Relaxed crystal structures

TlCrSe2 (R3m), relaxed in HSE06:
{"group": "R3m", "cell": {"a": 3.787, "c": 22.904}, "sites": [["Tl", "3a", 0, 0, 0.167], ["Cr", "3a", 0, 0, 0.0007], ["Se", "3a", 0, 0, 0.3934], ["Se", "3a", 0, 0, 0.6089]]}

MnVSe2 (R3m), relaxed in r2SCAN:
{"group": "R3m", "cell": {"a": 3.885, "c": 19.666}, "sites": [["Mn", "3a", 0, 0, 0], ["V", "3a", 0, 0, 0.1431], ["Se", "3a", 0, 0, 0.3943], ["Se", "3a", 0, 0, 0.8752]]}

NiMnSe2 (R3m), relaxed in r2SCAN:
{"group": "R3m", "cell": {"a": 3.795, "c": 19.412}, "sites": [["Mn", "3a", 0, 0, 0], ["Ni", "3a", 0, 0, 0.1502], ["Se", "3a", 0, 0, 0.3975], ["Se", "3a", 0, 0, 0.8738]]}

NiMnSe2 (R3m), relaxed in r2SCAN:
{"group": "R3m", "cell": {"a": 3.65, "c": 18.775}, "sites": [["Mn", "3a", 0, 0, 0.1667], ["Ni", "3a", 0, 0, 0.0023], ["Se", "3a", 0, 0, 0.4101], ["Se", "3a", 0, 0, 0.5919]]}

CoMnSe2 (Cm), relaxed in r2SCAN:
{"group": "Cm", "cell": {"a": 7.063, "b": 3.744, "c": 6.926, "beta": 115.17}, "sites": [["Co", "2a", 0, 0, 0], ["Mn", "2a", 0.0801, 0, 0.4354], ["Se", "2a", 0.3771, 0, 0.1379], ["Se", "2a", 0.8419, 0, 0.6244]]}

LiMnSe2 (R3m), relaxed in r2SCAN:
{"group": "R3m", "cell": {"a": 4.079, "c": 19.822}, "sites": [["Mn", "3a", 0, 0, 0], ["Li", "3a", 0, 0, 0.4909], ["Se", "3a", 0, 0, 0.1179], ["Se", "3a", 0, 0, 0.6229]]}

NiCrSe2 (R3m), relaxed in r2SCAN:
{"group": "R3m", "cell": {"a": 3.694, "c": 18.603}, "sites": [["Ni", "3a", 0, 0, 0], ["Cr", "3a", 0, 0, 0.1391], ["Se", "3a", 0, 0, 0.3847], ["Se", "3a", 0, 0, 0.876]]}

NiMnSe2 (R3m), relaxed in r2SCAN:
{"group": "R3m", "cell": {"a": 3.994, "c": 19.023}, "sites": [["Ni", "3a", 0, 0, 0], ["Mn", "3a", 0, 0, 0.5093], ["Se", "3a", 0, 0, 0.1245], ["Se", "3a", 0, 0, 0.6379]]}
